Relaxed structures: ZnInAsS

Superlattices of ZnInAsS and ZnInAsSe were built with (10-10) interfaces. Each has n planes of S and then n of Se, and n was varied. Indices refer to the conventional cell of the ordered crystal (R3m). Each stands free: its atoms and lattice relaxed, so the two kinds of layer share one in-plane lattice. The two pure crystals are given unstrained, in the same structure.

ZnInAsS (R3m), relaxed in r2SCAN (VASP):
{"group": "R3m", "cell": {"a": 4.114, "c": 19.905}, "sites": [["As", "3a", 0, 0, 0.8787], ["In", "3a", 0, 0, 0.4977], ["S", "3a", 0, 0, 0.3699], ["Zn", "3a", 0, 0, 0.0005]]}

Zn2In2As2SeS (Pm), 1 + 1 superlattice, relaxed in PBEsol (VASP):
{"group": "Pm", "cell": {"a": 7.095, "b": 4.135, "c": 7.153, "beta": 109.58}, "sites": [["As", "1a", 0.3628, 0, 0.1217], ["As", "1b", 0.3635, 0.5, 0.6204], ["In", "1a", 0.5033, 0, 0.5013], ["In", "1b", 0.5041, 0.5, 0.0015], ["S", "1b", 0.888, 0.5, 0.1293], ["Se", "1a", 0.8958, 0, 0.6321], ["Zn", "1a", 0.0001, 0, 0.0112], ["Zn", "1b", 0.0016, 0.5, 0.4888]]}

Zn2In2As2SeS (Pm), 1 + 1 superlattice, relaxed in r2SCAN (VASP):
{"group": "Pm", "cell": {"a": 7.121, "b": 4.153, "c": 7.192, "beta": 109.65}, "sites": [["As", "1a", 0.3646, 0, 0.1218], ["As", "1b", 0.3642, 0.5, 0.6211], ["In", "1a", 0.5005, 0, 0.5003], ["In", "1b", 0.5038, 0.5, 0.0011], ["S", "1b", 0.888, 0.5, 0.1295], ["Se", "1a", 0.8933, 0, 0.6313], ["Zn", "1a", 0.0023, 0, 0.0106], ["Zn", "1b", 0.0025, 0.5, 0.4906]]}

Zn2In2As2SeS (Pm), 2 + 2 superlattice, relaxed in HSE06 (VASP):
{"group": "Pm", "cell": {"a": 8.272, "b": 4.165, "c": 11.731, "beta": 90.58}, "sites": [["As", "1a", 0.254, 0, 0.3752], ["As", "1a", 0.7574, 0, 0.8807], ["As", "1b", 0.0078, 0.5, 0.6307], ["As", "1b", 0.5041, 0.5, 0.1256], ["In", "1a", 0.0024, 0, 0.5018], ["In", "1a", 0.4948, 0, 0.9971], ["In", "1b", 0.2454, 0.5, 0.2465], ["In", "1b", 0.7513, 0.5, 0.752], ["S", "1a", 0.2383, 0, 0.8743], ["S", "1b", 0.9946, 0.5, 0.1176], ["Se", "1a", 0.7437, 0, 0.3668], ["Se", "1b", 0.4871, 0.5, 0.6232], ["Zn", "1a", 0.0014, 0, 0.001], ["Zn", "1a", 0.4953, 0, 0.4966], ["Zn", "1b", 0.2421, 0.5, 0.7584], ["Zn", "1b", 0.7547, 0.5, 0.2397]]}

Zn2In2As2SeS (Pm), 2 + 2 superlattice, relaxed in PBEsol (VASP):
{"group": "Pm", "cell": {"a": 8.222, "b": 4.137, "c": 11.625, "beta": 90.5}, "sites": [["As", "1a", 0.2559, 0, 0.3762], ["As", "1a", 0.7592, 0, 0.8818], ["As", "1b", 0.0097, 0.5, 0.6318], ["As", "1b", 0.5061, 0.5, 0.1265], ["In", "1a", 0.0013, 0, 0.5015], ["In", "1a", 0.4937, 0, 0.9966], ["In", "1b", 0.2446, 0.5, 0.2462], ["In", "1b", 0.75, 0.5, 0.7515], ["S", "1a", 0.2358, 0, 0.8737], ["S", "1b", 0.9932, 0.5, 0.1162], ["Se", "1a", 0.7423, 0, 0.3652], ["Se", "1b", 0.4846, 0.5, 0.6223], ["Zn", "1a", 0.0021, 0, 0.0017], ["Zn", "1a", 0.4968, 0, 0.4968], ["Zn", "1b", 0.2423, 0.5, 0.7601], ["Zn", "1b", 0.7568, 0.5, 0.239]]}

Zn2In2As2SeS (Pm), 2 + 2 superlattice, relaxed in r2SCAN (VASP):
{"group": "Pm", "cell": {"a": 8.253, "b": 4.154, "c": 11.688, "beta": 90.57}, "sites": [["As", "1a", 0.255, 0, 0.3758], ["As", "1a", 0.7582, 0, 0.8813], ["As", "1b", 0.0089, 0.5, 0.6317], ["As", "1b", 0.5051, 0.5, 0.1264], ["In", "1a", 0.0026, 0, 0.5022], ["In", "1a", 0.4948, 0, 0.9974], ["In", "1b", 0.2452, 0.5, 0.2466], ["In", "1b", 0.7508, 0.5, 0.752], ["S", "1a", 0.237, 0, 0.874], ["S", "1b", 0.9935, 0.5, 0.1167], ["Se", "1a", 0.7434, 0, 0.366], ["Se", "1b", 0.4858, 0.5, 0.6224], ["Zn", "1a", 0.0011, 0, 0.0005], ["Zn", "1a", 0.4958, 0, 0.496], ["Zn", "1b", 0.2418, 0.5, 0.759], ["Zn", "1b", 0.7552, 0.5, 0.2391]]}
